Relaxed structures from a DFT study of a stack of MoSe2, MoSe2 and WSe2 (bottom to top) in AbA CaC AbA stacking; sites lettered from the bottom, anions in capitals, strained to a common lattice

They can include metastable forms, forms that only their symmetry keeps from distorting, and reference structures, such as a clean host or a free molecule. Many lattices were held, and may come from another functional.

A free-standing sheet (2 Mo, 6 Se and 1 W atoms), relaxed in r2SCAN+rVV10:
9
Lattice="2.8601 -1.6513 0 2.8601 1.6513 0 0 0 31" pbc="T T F"
Se 0 0 7.255
Mo 1.907 0 8.916
Se 0 0 10.577
Se 3.813 0 13.826
Mo 0 0 15.488
Se 3.813 0 17.149
Se 0 0 20.416
W 1.907 0 22.084
Se 0 0 23.751

A free-standing sheet (2 Mo, 6 Se and 1 W atoms), relaxed in rev-vdW-DF2:
9
Lattice="2.8541 -1.6478 0 2.8541 1.6478 0 0 0 31" pbc="T T F"
Se 0 0 7.292
Mo 1.903 0 8.97
Se 0 0 10.649
Se 3.805 0 13.805
Mo 0 0 15.484
Se 3.805 0 17.164
Se 0 0 20.338
W 1.903 0 22.027
Se 0 0 23.715

A free-standing sheet (2 Mo, 6 Se and 1 W atoms), relaxed in optB86b-vdW:
9
Lattice="2.8518 -1.6465 0 2.8518 1.6465 0 0 0 31" pbc="T T F"
Se 0 0 7.278
Mo 1.901 0 8.957
Se 0 0 10.636
Se 3.802 0 13.804
Mo 0 0 15.484
Se 3.802 0 17.163
Se 0 0 20.35
W 1.901 0 22.04
Se 0 0 23.728

A free-standing sheet (2 Mo, 6 Se and 1 W atoms), relaxed in LDA:
9
Lattice="2.812 -1.6235 0 2.812 1.6235 0 0 0 31" pbc="T T F"
Se 0 0 7.451
Mo 1.875 0 9.112
Se 0 0 10.774
Se 3.749 0 13.816
Mo 0 0 15.479
Se 3.749 0 17.142
Se 0 0 20.211
W 1.875 0 21.885
Se 0 0 23.558
